Relaxed structures from a DFT study of the Ga vacancy at the threading screw (c-type) dislocation in GaN (P63mc)

They can include metastable forms and reference structures, such as a clean host or a free molecule. Learned potentials proposed many of the starting structures, and made any amorphous part.

The defect in the dipole's cell (Ga335N336, charge -1), relaxed in r2SCAN:
671
Lattice="17.5781 -19.2567 2.5678 20.6375 19.2567 -2.5087 0 0 10.3674" pbc="T T T"
N 15.385 13.292 -1.373
N 16.972 10.529 -1.332
N 23.317 10.554 -1.306
N 24.891 13.33 -1.291
N 20.142 10.548 -1.241
N 18.54 13.313 -1.175
N 21.715 13.323 -1.154
N 23.279 16.096 -0.983
Ga 13.76 8.695 -0.913
Ga 26.531 8.722 -0.901
N 20.099 16.087 -0.931
Ga 15.351 11.451 -0.789
Ga 15.361 5.945 -0.662
Ga 24.965 5.95 -0.702
Ga 16.953 8.699 -0.683
Ga 23.346 8.712 -0.677
Ga 24.926 11.474 -0.736
Ga 20.149 8.71 -0.602
Ga 18.538 11.46 -0.612
Ga 21.733 11.466 -0.596
Ga 16.926 14.212 -0.553
Ga 18.565 5.955 -0.519
Ga 21.765 5.96 -0.53
Ga 23.313 14.222 -0.506
Ga 23.397 3.21 -0.381
Ga 20.117 14.215 -0.449
Ga 16.98 3.207 -0.338
Ga 20.188 3.211 -0.299
N 4.237 3.235 -0.244
Ga 18.495 16.96 -0.219
Ga 21.685 16.966 -0.214
Ga 12.207 0.462 0.016
Ga 15.408 0.466 -0.017
Ga 18.612 0.466 -0.013
Ga 21.829 0.47 -0.02
N 32.796 3.233 0.018
N 7.49 3.224 0.062
N 9.263 0.386 0.234
Ga 2.616 2.285 0.24
Ga 23.437 -2.263 0.352
Ga 5.819 2.284 0.357
Ga 34.42 2.261 0.407
N 28.313 -3.197 0.518
Ga 13.837 -2.28 0.475
N 9.054 5.943 0.504
N 31.235 5.987 0.468
Ga 26.658 -2.229 0.575
N 29.591 3.267 0.619
Ga 31.229 2.263 0.675
N 10.626 8.697 0.699
N 29.659 8.741 0.726
Ga 25.01 -5.006 0.772
N 8.948 -3.141 0.774
N 10.742 3.209 0.807
N 7.428 -5.92 0.916
Ga 12.248 -5.018 0.903
Ga 10.637 -2.241 0.934
Ga 9.051 2.384 0.872
Ga 7.394 5.029 0.875
Ga 32.864 5.021 0.852
N 28.071 5.98 0.907
N 12.23 5.939 0.972
N 13.801 8.691 1.043
Ga 10.653 -7.765 1.135
Ga 26.577 -7.783 1.082
N 26.489 8.737 1.055
Ga 28.17 -5.008 1.201
N 31.411 -3.188 1.167
Ga 8.99 7.775 1.151
N 15.396 11.438 1.166
N 24.899 11.499 1.22
N 5.806 -3.16 1.317
N 26.55 3.14 1.288
Ga 29.715 5.038 1.307
N 15.386 5.915 1.295
N 24.932 5.939 1.253
N 16.975 8.684 1.273
N 23.327 8.714 1.278
N 18.556 11.465 1.343
Ga 9.062 -4.981 1.359
N 13.813 3.133 1.433
Ga 10.588 5.021 1.39
N 18.571 5.927 1.437
N 21.755 5.938 1.425
N 20.151 8.703 1.352
N 21.728 11.479 1.358
N 16.97 14.23 1.403
N 23.302 14.254 1.45
Ga 7.478 -7.769 1.491
Ga 29.748 -7.794 1.455
N 34.507 -3.168 1.549
Ga 29.79 -2.227 1.545
N 28.45 0.286 1.484
Ga 12.171 7.783 1.539
Ga 28.118 7.806 1.531
N 20.131 14.239 1.506
N 16.993 3.16 1.62
N 23.375 3.166 1.576
Ga 31.335 -5.037 1.702
N 7.159 -0.367 1.667
Ga 28.186 2.209 1.723
N 20.184 3.17 1.658
Ga 13.761 10.534 1.655
Ga 26.522 10.566 1.708
N 18.527 16.997 1.737
N 21.696 17.003 1.742
Ga 5.871 -5.029 1.783
N 4.15 -0.389 1.812
Ga 26.562 5.02 1.774
Ga 15.357 7.779 1.839
Ga 24.945 7.794 1.829
Ga 7.389 -2.25 1.889
N 0.999 -0.407 1.866
N 32.85 -0.378 1.909
N 36.033 -0.406 1.943
N 15.431 0.393 1.94
N 18.616 0.413 1.943
N 21.818 0.414 1.936
N 25.045 0.384 1.878
Ga 13.763 5.025 1.865
Ga 16.953 10.526 1.899
Ga 23.337 10.553 1.921
Ga 15.363 13.258 1.861
Ga 24.922 13.32 1.936
N 12.261 0.29 1.971
Ga 18.556 7.786 1.992
Ga 21.752 7.795 1.989
Ga 20.142 10.545 1.989
N 29.631 -0.34 2.087
Ga 12.24 2.219 2.051
Ga 16.967 5.037 2.088
Ga 20.169 5.043 2.145
Ga 23.367 5.042 2.054
Ga 18.531 13.292 2.055
Ga 21.725 13.302 2.074
Ga 4.235 -2.279 2.192
N 20.228 -2.33 2.242
Ga 32.889 -2.294 2.188
N 2.608 2.35 2.197
Ga 24.991 2.286 2.219
Ga 23.306 16.06 2.243
N 15.373 -16.035 2.322
N 18.592 -16.029 2.261
N 17.031 -2.337 2.267
N 23.436 -2.335 2.31
Ga 8.804 0.344 2.311
Ga 15.399 2.286 2.308
N 5.798 2.379 2.308
Ga 20.105 16.046 2.297
N 13.846 -2.359 2.428
Ga 18.591 2.295 2.379
Ga 21.79 2.298 2.362
N 34.423 2.337 2.369
N 16.994 -13.293 2.508
N 20.206 -13.289 2.515
N 18.623 -5.071 2.475
N 21.823 -5.067 2.52
N 18.608 -10.551 2.606
N 17.016 -7.811 2.626
N 20.218 -7.809 2.611
N 15.427 -5.077 2.578
N 26.677 -2.361 2.563
Ga 2.58 0.46 2.597
Ga 5.706 0.473 2.588
N 13.787 -13.286 2.656
N 23.423 -13.295 2.694
N 15.404 -10.55 2.683
N 21.816 -10.55 2.684
N 25.024 -5.058 2.727
Ga 13.859 -0.457 2.746
Ga 17.029 -0.453 2.686
Ga 26.631 -0.452 2.683
Ga 20.218 -0.448 2.677
Ga 23.422 -0.443 2.681
Ga 34.442 0.433 2.721
Ga 37.623 0.45 2.682
Ga 31.345 0.528 2.722
N 31.213 2.412 2.661
Ga 16.989 -16.978 2.816
N 13.818 -7.809 2.791
N 23.42 -7.805 2.751
N 8.963 2.271 2.828
N 7.423 5.057 2.829
N 32.843 5.075 2.81
N 25.019 -10.558 2.917
N 12.205 -10.527 2.906
N 12.237 -5.086 2.856
N 10.682 -2.418 2.894
N 26.608 -7.808 3.039
Ga 18.634 -3.2 2.964
Ga 21.826 -3.191 2.993
Ga 4.193 3.209 2.982
Ga 15.405 -14.233 3.131
Ga 18.598 -14.226 3.065
N 10.612 -7.764 3.093
Ga 15.456 -3.207 3.059
Ga 10.721 -0.532 3.103
N 9.036 7.763 3.11
Ga 21.788 -14.224 3.151
Ga 17.014 -11.475 3.238
Ga 20.202 -11.469 3.24
Ga 17.037 -5.959 3.196
Ga 20.221 -5.951 3.172
N 28.211 -5.082 3.157
Ga 25.029 -3.169 3.16
Ga 32.852 3.193 3.248
Ga 15.434 -8.719 3.338
Ga 18.619 -8.713 3.253
Ga 21.804 -8.708 3.319
Ga 23.406 -5.942 3.3
N 9.009 -4.986 3.32
Ga 7.375 3.177 3.274
N 29.638 5.028 3.267
Ga 13.827 -11.47 3.386
Ga 23.386 -11.471 3.403
N 29.793 -7.808 3.413
N 7.433 -7.748 3.45
Ga 13.859 -5.969 3.378
Ga 12.308 -3.236 3.359
N 10.632 4.97 3.353
Ga 24.982 -8.715 3.538
N 29.942 -2.516 3.494
N 12.211 7.75 3.497
N 28.072 7.796 3.488
Ga 12.242 -8.698 3.566
Ga 26.567 -5.958 3.61
N 13.793 10.529 3.611
Ga 10.653 -11.458 3.674
Ga 10.657 -5.928 3.722
N 31.418 -5.092 3.656
N 5.84 -4.977 3.742
Ga 28.208 -3.251 3.718
N 27.984 2.186 3.71
N 26.481 5.018 3.733
Ga 8.983 5.924 3.728
Ga 31.287 5.944 3.694
N 26.488 10.566 3.665
N 7.423 -2.17 3.848
Ga 29.647 3.177 3.843
N 13.805 4.985 3.823
N 15.384 7.763 3.795
N 24.906 7.792 3.786
N 15.362 13.315 3.813
Ga 9.064 -8.69 3.894
Ga 28.157 -8.717 3.875
N 18.56 7.779 3.946
N 21.733 7.791 3.943
Ga 10.579 8.7 3.926
N 16.964 10.539 3.853
N 20.137 10.554 3.943
N 23.313 10.56 3.877
N 24.888 13.332 3.893
Ga 9.077 -3.161 3.978
N 12.249 2.178 3.995
Ga 10.571 3.138 4
N 16.979 5.01 4.043
N 23.322 5.03 4.009
Ga 29.704 8.721 3.953
N 18.529 13.323 4.011
N 21.71 13.327 4.03
Ga 29.753 -5.973 4.051
Ga 7.475 -5.926 4.143
N 32.964 -2.26 4.141
N 4.242 -2.232 4.148
N 20.154 5.023 4.099
Ga 28.116 5.962 4.134
Ga 29.716 -0.755 4.151
N 24.89 2.263 4.175
Ga 12.163 5.931 4.198
N 23.274 16.098 4.201
N 15.395 2.247 4.263
N 18.575 2.263 4.334
N 21.746 2.269 4.317
Ga 13.757 8.702 4.27
Ga 26.527 8.725 4.283
N 20.086 16.093 4.255
Ga 15.342 11.466 4.396
Ga 24.924 11.476 4.448
Ga 31.372 -3.309 4.451
Ga 5.886 -3.173 4.541
N 5.837 0.532 4.522
Ga 26.538 3.216 4.503
Ga 15.356 5.949 4.521
Ga 24.944 5.969 4.48
Ga 16.948 8.706 4.501
Ga 23.34 8.72 4.506
N 16.99 -0.49 4.642
N 20.172 -0.485 4.632
N 23.323 -0.489 4.634
N 26.394 -0.5 4.637
N 2.624 0.498 4.552
N 37.641 0.487 4.64
Ga 20.143 8.716 4.581
Ga 18.531 11.467 4.573
Ga 21.729 11.471 4.588
Ga 16.91 14.227 4.634
N 13.784 -0.505 4.703
N 31.263 0.409 4.693
N 34.448 0.473 4.682
Ga 13.755 3.199 4.655
Ga 18.557 5.961 4.665
Ga 21.752 5.97 4.653
Ga 20.11 14.22 4.737
Ga 23.309 14.224 4.679
N 16.99 -16.919 4.773
Ga 34.495 -3.22 4.777
Ga 16.97 3.211 4.845
Ga 23.352 3.23 4.801
N 18.609 -3.227 4.92
N 21.812 -3.227 4.949
Ga 7.499 -0.402 4.904
Ga 27.997 0.485 4.886
N 4.24 3.236 4.94
Ga 20.166 3.219 4.884
N 18.599 -14.178 5.02
N 15.401 -3.229 5.016
Ga 4.24 -0.449 5.045
Ga 18.474 16.966 4.97
Ga 21.676 16.968 4.971
N 15.397 -14.184 5.087
N 21.798 -14.17 5.105
N 20.219 -5.966 5.127
N 25.015 -3.228 5.117
Ga 1.029 -0.46 5.096
N 10.465 -0.403 5.087
Ga 24.891 0.501 5.124
N 17.005 -11.445 5.192
N 20.209 -11.441 5.194
N 18.613 -8.705 5.207
N 17.012 -5.966 5.151
Ga 32.837 -0.502 5.159
Ga 36.046 -0.474 5.179
Ga 12.203 0.463 5.2
Ga 15.398 0.467 5.167
Ga 18.586 0.468 5.171
Ga 21.759 0.475 5.166
N 7.491 3.225 5.246
N 32.789 3.197 5.207
N 13.804 -11.443 5.342
N 15.408 -8.704 5.293
N 21.82 -8.708 5.274
N 13.801 -5.958 5.335
N 23.426 -5.968 5.257
N 12.171 -3.201 5.324
N 23.413 -11.453 5.358
N 9.261 0.386 5.418
Ga 2.619 2.286 5.424
Ga 15.395 -16.065 5.545
Ga 18.586 -16.055 5.488
N 12.202 -8.696 5.523
N 25.022 -8.722 5.495
Ga 17.019 -2.283 5.496
Ga 20.208 -2.28 5.47
Ga 23.393 -2.269 5.537
Ga 5.821 2.285 5.542
N 10.609 -11.458 5.631
N 26.626 -5.96 5.568
Ga 34.438 2.253 5.591
N 31.236 5.971 5.649
Ga 17.003 -13.307 5.736
Ga 20.189 -13.299 5.743
N 10.592 -5.928 5.682
Ga 18.62 -5.035 5.705
Ga 21.808 -5.03 5.749
N 28.244 -3.166 5.67
Ga 13.832 -2.281 5.66
N 9.055 5.945 5.688
Ga 18.607 -10.547 5.835
N 28.203 -8.73 5.832
Ga 20.21 -7.789 5.841
Ga 15.433 -5.036 5.808
Ga 26.561 -2.25 5.772
N 29.592 3.196 5.8
Ga 13.824 -13.305 5.884
Ga 23.376 -13.305 5.92
Ga 15.423 -10.549 5.913
Ga 21.795 -10.545 5.912
N 9.021 -8.693 5.851
Ga 17.023 -7.791 5.856
Ga 31.251 2.176 5.88
N 10.625 8.702 5.883
N 29.66 8.736 5.909
Ga 13.836 -7.788 6.021
Ga 23.397 -7.787 5.98
N 29.787 -5.95 6.007
Ga 24.988 -5.017 5.957
N 8.946 -3.141 5.958
N 10.742 3.21 5.991
Ga 32.862 5 6.036
Ga 24.983 -10.555 6.145
Ga 12.239 -10.543 6.133
N 7.427 -5.92 6.1
Ga 12.247 -5.019 6.087
Ga 10.635 -2.241 6.119
Ga 9.051 2.384 6.056
Ga 7.394 5.03 6.058
N 28.072 5.966 6.088
N 12.229 5.941 6.155
N 13.799 8.698 6.226
N 26.492 8.733 6.239
Ga 10.651 -7.767 6.32
Ga 26.574 -7.779 6.267
Ga 8.991 7.778 6.335
N 15.391 11.452 6.349
Ga 28.153 -4.975 6.385
N 31.329 -3.13 6.375
N 24.917 5.956 6.438
N 24.899 11.499 6.404
Ga 9.061 -4.981 6.543
N 5.803 -3.16 6.501
N 26.498 3.187 6.469
Ga 29.721 5.013 6.466
N 15.384 5.919 6.479
N 16.972 8.69 6.456
N 20.147 8.708 6.536
N 23.322 8.721 6.462
N 18.551 11.474 6.527
N 21.725 11.483 6.542
Ga 29.741 -7.781 6.64
N 13.811 3.135 6.617
Ga 10.589 5.022 6.574
N 18.567 5.931 6.621
N 21.746 5.945 6.609
N 16.959 14.25 6.588
N 23.299 14.256 6.634
Ga 7.477 -7.768 6.676
N 34.476 -3.15 6.736
Ga 12.17 7.787 6.722
Ga 28.121 7.798 6.713
N 20.125 14.245 6.69
N 28.081 0.427 6.834
N 16.989 3.163 6.804
N 20.173 3.175 6.842
N 23.35 3.181 6.76
Ga 13.758 10.542 6.837
Ga 31.305 -5.004 6.898
Ga 29.69 -2.118 6.872
N 7.156 -0.367 6.851
Ga 26.523 10.565 6.891
N 18.511 17.005 6.922
N 21.689 17.005 6.926
Ga 5.869 -5.029 6.967
N 4.146 -0.388 6.997
Ga 28.137 2.337 6.976
Ga 13.762 5.027 7.048
Ga 26.544 5.051 6.967
Ga 15.355 7.783 7.023
Ga 24.94 7.805 7.016
Ga 15.35 13.278 7.04
Ga 7.387 -2.25 7.074
N 0.988 -0.405 7.053
N 36 -0.4 7.138
N 32.73 -0.341 7.138
N 15.425 0.393 7.124
N 18.604 0.415 7.129
N 21.786 0.419 7.125
N 24.955 0.415 7.083
Ga 16.948 10.534 7.081
Ga 23.334 10.558 7.106
Ga 24.921 13.32 7.119
N 12.258 0.29 7.156
Ga 12.239 2.22 7.235
Ga 23.357 5.052 7.241
Ga 18.553 7.79 7.176
Ga 21.748 7.801 7.174
Ga 20.137 10.55 7.172
Ga 18.522 13.302 7.237
Ga 16.965 5.039 7.272
Ga 20.164 5.046 7.33
Ga 21.72 13.307 7.258
N 18.597 -16.027 7.444
Ga 4.232 -2.278 7.376
N 20.216 -2.329 7.427
Ga 32.842 -2.262 7.384
N 2.608 2.35 7.38
Ga 24.964 2.309 7.414
Ga 23.301 16.062 7.426
N 15.381 -16.035 7.502
N 17.025 -2.337 7.452
N 23.412 -2.328 7.496
N 29.219 -0.224 7.494
Ga 8.802 0.344 7.495
Ga 15.397 2.287 7.492
Ga 21.779 2.302 7.549
N 34.429 2.339 7.547
N 5.799 2.379 7.492
Ga 20.093 16.054 7.48
N 13.843 -2.36 7.612
Ga 18.586 2.297 7.564
N 16.995 -13.293 7.691
N 20.207 -13.289 7.698
N 18.62 -5.072 7.659
N 21.817 -5.068 7.705
N 26.617 -2.327 7.733
N 13.784 -13.297 7.841
N 18.608 -10.552 7.79
N 17.014 -7.813 7.81
N 20.216 -7.81 7.795
N 15.425 -5.078 7.762
Ga 2.574 0.46 7.782
Ga 5.704 0.473 7.772
N 23.423 -13.294 7.878
N 15.402 -10.554 7.867
N 21.816 -10.55 7.868
N 23.418 -7.804 7.935
N 25.013 -5.053 7.914
Ga 13.856 -0.457 7.931
Ga 17.023 -0.453 7.872
Ga 20.205 -0.447 7.866
Ga 23.391 -0.436 7.879
Ga 26.566 -0.415 7.871
Ga 34.367 0.438 7.91
Ga 37.602 0.45 7.869
N 31.224 2.356 7.851
Ga 16.997 -16.978 7.999
N 13.816 -7.812 7.975
N 12.235 -5.087 8.04
N 8.964 2.27 8.013
N 7.423 5.057 8.012
N 32.843 5.063 7.991
N 25.02 -10.555 8.101
N 12.203 -10.533 8.089
Ga 18.628 -3.201 8.149
N 10.681 -2.419 8.079
Ga 31.049 0.446 8.089
Ga 18.599 -14.226 8.25
N 26.607 -7.798 8.223
Ga 15.453 -3.208 8.243
Ga 21.817 -3.191 8.177
Ga 4.192 3.209 8.165
Ga 15.408 -14.235 8.317
Ga 21.789 -14.223 8.335
N 10.611 -7.766 8.277
N 28.198 -5.045 8.344
Ga 25.017 -3.163 8.344
Ga 10.719 -0.532 8.287
N 9.037 7.762 8.293
Ga 17.014 -11.475 8.422
Ga 20.202 -11.468 8.424
Ga 18.618 -8.714 8.437
Ga 17.035 -5.961 8.38
Ga 20.218 -5.952 8.356
Ga 32.852 3.17 8.419
N 29.66 5.056 8.424
Ga 15.432 -8.722 8.522
Ga 21.803 -8.708 8.503
Ga 23.402 -5.942 8.485
N 9.009 -4.988 8.504
Ga 12.306 -3.237 8.543
Ga 7.375 3.177 8.457
N 10.634 4.969 8.536
Ga 13.825 -11.477 8.57
Ga 23.387 -11.469 8.587
N 7.434 -7.75 8.633
N 29.789 -7.794 8.596
Ga 13.858 -5.971 8.562
Ga 12.242 -8.702 8.749
Ga 24.983 -8.711 8.721
N 29.894 -2.361 8.74
N 12.212 7.747 8.68
N 28.077 7.795 8.67
Ga 26.569 -5.942 8.789
N 31.407 -5.061 8.84
N 13.799 10.52 8.794
N 26.49 10.564 8.848
Ga 10.654 -11.467 8.857
Ga 10.656 -5.93 8.905
N 5.839 -4.977 8.926
Ga 28.251 -3.193 8.913
N 28.129 2.199 8.919
N 26.511 4.995 8.925
Ga 8.983 5.923 8.911
Ga 31.302 5.958 8.875
N 7.422 -2.171 9.033
Ga 29.726 3.233 9.024
N 13.808 4.983 9.007
N 15.388 7.758 8.979
N 24.914 7.781 8.972
Ga 9.065 -8.693 9.078
Ga 28.156 -8.711 9.057
N 18.566 7.773 9.13
N 21.74 7.784 9.128
Ga 10.58 8.696 9.109
Ga 29.707 8.722 9.136
Ga 29.747 -5.952 9.228
Ga 9.076 -3.162 9.162
N 12.253 2.178 9.18
Ga 10.574 3.137 9.184
N 16.985 5.007 9.228
N 23.339 5.017 9.195
Ga 7.474 -5.927 9.326
N 4.239 -2.232 9.332
N 32.938 -2.215 9.33
N 20.165 5.017 9.284
Ga 28.132 5.963 9.319
N 15.403 2.246 9.447
N 24.959 2.257 9.364
Ga 12.165 5.929 9.382
N 18.59 2.261 9.519
N 21.778 2.265 9.503
Ga 31.312 -3.235 9.587
Ga 5.884 -3.173 9.725
N 2.615 0.497 9.736
N 5.834 0.531 9.706
Ga 26.625 3.171 9.697
N 17.007 -0.488 9.828
N 20.217 -0.48 9.822
N 23.442 -0.473 9.835
N 26.73 -0.444 9.816
Ga 28.61 0.331 9.778
N 37.615 0.487 9.825
Ga 13.76 3.197 9.839
N 13.791 -0.504 9.888
N 34.371 0.486 9.865
N 16.989 -16.919 9.956
Ga 34.466 -3.194 9.959
N 31.007 0.514 10.034
N 18.622 -3.223 10.105
N 21.841 -3.217 10.135
Ga 7.498 -0.402 10.088
N 18.599 -14.178 10.204
N 15.407 -3.227 10.2
Ga 4.235 -0.448 10.228
N 15.399 -14.186 10.272
N 21.799 -14.17 10.289
N 17.016 -5.964 10.335
N 20.227 -5.961 10.312
N 25.078 -3.202 10.311
Ga 1.013 -0.458 10.276
Ga 35.996 -0.462 10.348
N 10.467 -0.403 10.27
Ga 32.688 -0.449 10.313
Ga 25.095 0.475 10.28
N 17.007 -11.445 10.376
N 20.21 -11.44 10.378
N 18.616 -8.703 10.39
N 23.441 -5.958 10.443
N 23.414 -11.452 10.542
N 13.805 -11.446 10.525
N 15.409 -8.704 10.477
N 21.824 -8.704 10.458
N 13.804 -5.956 10.519
N 12.175 -3.199 10.507
Ga 15.394 -16.069 10.73
Ga 18.585 -16.056 10.672
N 12.205 -8.693 10.705
N 25.024 -8.721 10.678
Ga 17.028 -2.282 10.68
Ga 20.228 -2.278 10.654
N 10.617 -11.449 10.813
N 26.638 -5.964 10.75
Ga 17.004 -13.307 10.92
Ga 20.19 -13.299 10.927
N 10.594 -5.927 10.865
Ga 18.626 -5.032 10.888
Ga 21.819 -5.024 10.933
Ga 18.608 -10.546 11.019
N 9.023 -8.692 11.034
N 28.206 -8.735 11.015
Ga 17.025 -7.79 11.039
Ga 20.214 -7.785 11.025
Ga 15.437 -5.034 10.991
Ga 13.823 -13.311 11.065
Ga 23.376 -13.304 11.103
Ga 15.423 -10.549 11.096
Ga 21.797 -10.543 11.096
Ga 13.839 -7.786 11.204
Ga 23.403 -7.781 11.163
N 29.806 -5.969 11.188
Ga 24.984 -10.555 11.328
Ga 12.244 -10.538 11.317
